Relaxed surfaces of IO3 (P-1)

Miller indices refer to the conventional cell with roughly a = 5.1 Å, b = 6.7 Å, c = 6.8 Å, alpha = 97.6°, beta = 95.9°, gamma = 105.2°. A slab's termination, or an adsorbate's site, needn't be the most stable one. Unless it was free, the lattice is the bulk crystal's, which may come from another functional.

A (100) slab (12 I and 36 O atoms), relaxed in r2SCAN+D4:
48
Lattice="6.728 0 0 -0.8802 6.7196 0 0 0 26.3916" pbc="T T F"
O 3.317 3.547 7.135
O 0.972 0.842 7.151
O 5.04 5.593 7.312
O 5.135 1.44 7.416
O 2.399 6.034 7.375
I 3.151 1.282 7.455
O 0.386 3.721 7.674
I 6.441 0.419 8.399
I 3.569 4.846 8.373
O 2.882 1.527 9.16
O 4.862 3.837 9.379
I 0.113 3.966 9.374
O 0.012 5.974 9.384
O 4.089 6.4 9.45
O 2.306 4.46 9.611
O -0.019 1.711 9.65
O 2.012 2.82 11.937
O 6.42 0.081 11.975
O 3.761 4.857 12.132
I 1.878 0.562 12.219
O 3.861 0.709 12.219
O 1.112 5.29 12.183
O 5.832 3.006 12.466
I 2.287 4.115 13.182
I 4.273 6.41 13.21
O 1.608 0.8 13.926
O 3.579 3.096 14.172
I 5.562 3.243 14.173
O 5.448 5.235 14.209
O 2.799 5.668 14.259
O 1.02 3.724 14.416
O 5.428 0.986 14.455
O 0.731 2.094 16.742
O 4.254 6.065 16.781
O 2.47 4.125 16.942
O -0.18 4.551 17.007
I -0.281 6.559 17.018
O 1.698 6.688 17.012
O 4.558 2.279 17.232
I 0.999 3.386 17.993
I 2.991 5.679 18.018
O 0.326 0.084 18.718
I 4.289 2.523 18.937
O 2.305 2.366 18.976
O 4.161 4.492 19.016
O 1.52 4.932 19.08
O -0.26 2.964 19.24
O 4.123 0.259 19.256
